Computed properties of SrCa3Au2O4Cl2 (Pm)

This crystal was modelled from Ba2AuO2Cl (R-3m; itself a constructed crystal) by replacing Ba by Ca, then replacing 25% of the Ca by Sr in an ordered pattern.

Method
Our DFT code relaxed the cell in HSE06, with our DFT code's soft PAW datasets, plane waves to 420 eV, Gaussian smearing of 0.02 eV. A copy was also relaxed with r2SCAN (our DFT code) and the machine-learned potential SevenNet-l3i5.

Computing times, on virtual CPUs of a shared AMD EPYC server
Method | k-points | One run
HSE06 (our DFT code) | 6×4×3 | 2.3 min on 2 CPUs
r2SCAN (our DFT code) | 6×4×3 | 96 s on 1 CPU
r2SCAN (our DFT code, second run) | 6×4×3 | 81 s on 2 CPUs
HLE17 (VASP) | 6×4×3 | not given
DD-RSH-CAM (our DFT code) | 4×2×2 | 2 min on 1 CPU
SevenNet-l3i5 | n/a | under 1 s on 1 CPU
One run is the wall time to compute the 12-atom cell from scratch, at fixed geometry with those k-points, plus any analysis of its bands, orbitals and charges, which differs between methods. One run of DD-RSH-CAM (our DFT code) leaves out the run for its permittivity.

Structure
data_SrCa3Au2O4Cl2
_symmetry_space_group_name_H-M 'Pm'
_symmetry_Int_Tables_number 6
_cell_length_a 6.642
_cell_length_b 3.828
_cell_length_c 9.626
_cell_angle_alpha 90
_cell_angle_beta 103.26
_cell_angle_gamma 90
loop_
_atom_site_label
_atom_site_fract_x
_atom_site_fract_y
_atom_site_fract_z
O1 0.9291 0 0.7839
O2 0.4263 0.5 0.7811
O3 0.0874 0 0.2131
O4 0.5521 0.5 0.2088
Cl1 0.0053 0.5 0.5043
Cl2 0.4995 0 0.5051
Sr1 0.7588 0 0.2773
Ca1 0.26 0.5 0.2812
Ca2 0.2414 0 0.7233
Ca3 0.7425 0.5 0.7282
Au1 0.0096 0 0.9987
Au2 0.4879 0.5 0.9951

Stability
At 0 K, PBEsol in our DFT code finds no imaginary vibration at the zone centre. Its HSE06 energy of mixing from Ca2AuO2Cl and Sr2AuO2Cl in the R-3m structure is +8 meV/atom.

Properties
Band gap (eV): HSE06 gives 4.07, r2SCAN gives 3.15
Formation energy (eV/atom): HSE06 gives −2.185, r2SCAN gives −2.346, SevenNet-l3i5 gives −2.134
Volume per atom (Å³): HSE06 gives 19.85, r2SCAN gives 19.67, SevenNet-l3i5 gives 20.21
Bulk modulus (GPa): SevenNet-l3i5 gives 58

The hybrid DD-RSH-CAM in our DFT code disagrees on the band gap, giving 5.18 eV.